Relaxed point defects in Mg2InSc7ZrTe14Se2 (R3m)

Each is one defect in a periodic cell, named by the atoms that it adds and removes. Nearby atoms may have rearranged, and its site needn't be the most stable one. Unless it was free, the lattice is the bulk crystal's, which may come from another functional.

One interstitial Cu atom (CuInMg2Sc7Se2Te14Zr), relaxed in r2SCAN with the lattice free:
28
Lattice="4.2221 7.313 0 4.2221 -7.313 0 0 19.5012 -13.7104" pbc="T T T"
Te 4.216 17.057 -12.461
Te 2.095 20.707 -12.205
Te 6.337 20.707 -12.205
Te 4.216 24.382 -12.205
Cu 4.216 12.182 -11.212
Zr 4.216 21.932 -10.742
In 4.216 17.057 -9.664
Te 1.915 15.729 -8.752
Te 6.517 15.729 -8.752
Te 4.216 19.713 -8.752
Te 4.216 12.182 -8.621
Sc 4.216 9.743 -6.971
Sc 2.104 13.401 -6.971
Sc 6.328 13.401 -6.971
Se 4.216 7.306 -5.635
Te 2.178 11.005 -5.324
Te 6.254 11.005 -5.324
Te 4.216 14.535 -5.324
Mg 4.216 2.431 -4.19
Sc 4.216 12.182 -3.552
Mg 4.216 7.306 -3.06
Te 2.037 6.048 -1.847
Te 6.395 6.048 -1.847
Te 4.216 9.823 -1.847
Se 4.216 2.431 -1.635
Sc 4.216 0.116 -0.22
Sc 2.211 3.588 -0.22
Sc 6.221 3.588 -0.22
